Relaxed point defects in PrCuAl3 (I4mm)

Each is one defect in a periodic cell, named by the atoms that it adds and removes. Nearby atoms may have rearranged, and its site needn't be the most stable one. Unless it was free, the lattice is the bulk crystal's, which may come from another functional.

One interstitial H atom (Al6Cu2HPr2), relaxed in r2SCAN with the lattice free:
11
Lattice="4.2768 4.2549 -0.001 4.2678 -4.2459 -0.0007 -6.4006 6.3691 -5.3088" pbc="T T T"
Al 0.028 4.214 -4.375
Al -0.006 8.434 -4.349
Al -2.127 4.285 -2.78
Al 0.024 2.071 -2.718
Al 2.144 4.243 -2.703
Al -0.023 6.318 -2.698
Cu 2.13 2.148 -1.46
Cu 6.411 2.107 -1.477
H 2.134 -0.586 -1.026
Pr 4.278 -0.023 -0.094
Pr 4.274 4.233 -0.052
